Relaxed surfaces of Ti2Si3Al (Amm2)

Miller indices refer to the conventional cell with roughly a = 3.6 Å, b = 3.6 Å, c = 13.6 Å. A slab's termination, or an adsorbate's site, needn't be the most stable one. Unless it was free, the lattice is the bulk crystal's, which may come from another functional.

A (001) slab (2 Al, 6 Si and 4 Ti atoms), relaxed in r2SCAN with the first 4 atoms held:
12
Lattice="3.5936 0 0 0 3.6081 0 0 0 26.4984" pbc="T T F"
Ti 1.797 0 11.957
Si 0 1.804 12.424
Si 1.797 1.804 14.074
Ti 0 0 14.56
Si 1.797 0 7.562
Ti 0 1.804 7.817
Si 1.797 1.804 9.849
Al 0 0 9.895
Si 1.797 0 16.634
Al 0 1.804 16.625
Ti 1.797 1.804 18.691
Si 0 0 18.954

A (113) slab (5 Al, 15 Si and 10 Ti atoms), relaxed in r2SCAN with the first 6 atoms held:
30
Lattice="5.0924 0 0 1.2578 7.733 0 0 0 23.8481" pbc="T T F"
Ti 5.123 0.947 11.839
Si 3.845 3.417 11.778
Si 2.567 6.233 11.914
Al 5.113 6.272 11.935
Ti 1.299 3.84 12.018
Si 2.577 1.354 12.07
Si 3.839 6.061 7.276
Al 3.676 1.01 7.418
Si 1.116 1.125 7.437
Si 2.566 3.99 7.465
Ti 5.079 3.608 7.575
Ti 1.26 6.316 7.66
Ti 2.548 2.246 9.62
Si 1.299 4.671 9.593
Si 5.075 7.52 9.678
Al 2.532 7.552 9.676
Si 5.107 2.552 9.847
Ti 3.812 5.092 9.777
Si 1.324 2.209 13.999
Ti 3.862 7.418 14.06
Si 0.041 0.108 14.242
Al 2.618 4.972 14.178
Si 5.155 4.964 14.153
Ti 3.875 2.551 14.264
Ti 1.315 6.203 16.174
Si 3.909 0.77 16.314
Ti 1.379 1.211 16.299
Si 2.466 3.687 16.408
Al 5.021 3.803 16.465
Si 3.857 6.451 16.575

A (115) slab (6 Al, 18 Si and 12 Ti atoms), relaxed in r2SCAN with the first 15 atoms held:
36
Lattice="5.0924 0 0 -1.2986 9.2591 0 0 0 25.3235" pbc="T T F"
Ti 1.278 4.958 10.577
Si 2.546 7.307 11.048
Al 0 7.338 11.078
Ti 2.567 0.441 11.561
Si 0.02 0.781 11.882
Si 1.288 2.854 12.092
Ti 3.835 3.207 12.426
Si 0.01 5.556 12.897
Al 2.556 5.588 12.927
Ti 3.824 7.95 13.41
Si 1.278 8.289 13.732
Si 3.845 1.103 13.941
Ti 1.299 1.457 14.275
Si 2.567 3.806 14.746
Al 0.02 3.838 14.776
Si 4.119 2.196 7.238
Al 1.465 1.649 7.488
Si 0.026 4.434 8.021
Ti 2.564 4.109 8.095
Si 1.321 6.533 8.39
Ti 3.827 6.64 8.798
Al 2.444 9.127 8.986
Si -0.104 9.051 9.151
Ti -0.01 2.267 9.79
Si 2.555 2.526 10.048
Si 3.849 4.622 10.317
Ti 1.301 6.2 15.266
Si 3.836 6.56 15.503
Si 0.048 8.704 15.886
Ti 2.587 8.924 16.103
Si -0.071 2.02 16.642
Al 2.47 2.112 16.727
Ti 3.85 4.515 17.006
Si 1.312 4.629 17.474
Si 2.6 6.709 17.689
Ti 0.084 6.996 17.703

A (111) slab (5 Al, 15 Si and 10 Ti atoms), relaxed in r2SCAN with the first 10 atoms held:
30
Lattice="5.0924 0 0 -1.2782 6.8434 0 0 0 26.434" pbc="T T F"
Al 1.299 2.138 11.579
Si 3.845 2.095 11.571
Si 3.845 6.23 12.353
Ti 1.299 6.707 12.444
Ti 0.031 3.913 13.21
Si 2.577 4.372 13.297
Si 1.309 1.621 14.072
Al 3.855 1.664 14.081
Si 1.309 5.756 14.855
Ti 3.855 6.234 14.946
Si -0.032 0.348 7.321
Ti 2.508 0.618 7.578
Si 2.586 5.252 8.175
Ti 0.016 4.97 8.363
Si 1.233 2.586 8.808
Al 3.783 2.605 8.942
Si 1.287 6.694 9.93
Ti -0.013 0.281 9.967
Ti 2.57 4.42 10.727
Si 0.029 4.794 10.844
Ti 2.593 3.461 15.725
Si 0.015 3.97 15.811
Al 1.357 1.184 16.557
Si 3.893 1.161 16.55
Ti 1.331 5.721 17.485
Si 3.881 5.309 17.704
Ti 0.07 2.974 18.1
Si 2.591 3.317 18.414
Si 1.273 0.667 18.977
Al 3.816 0.794 19.026
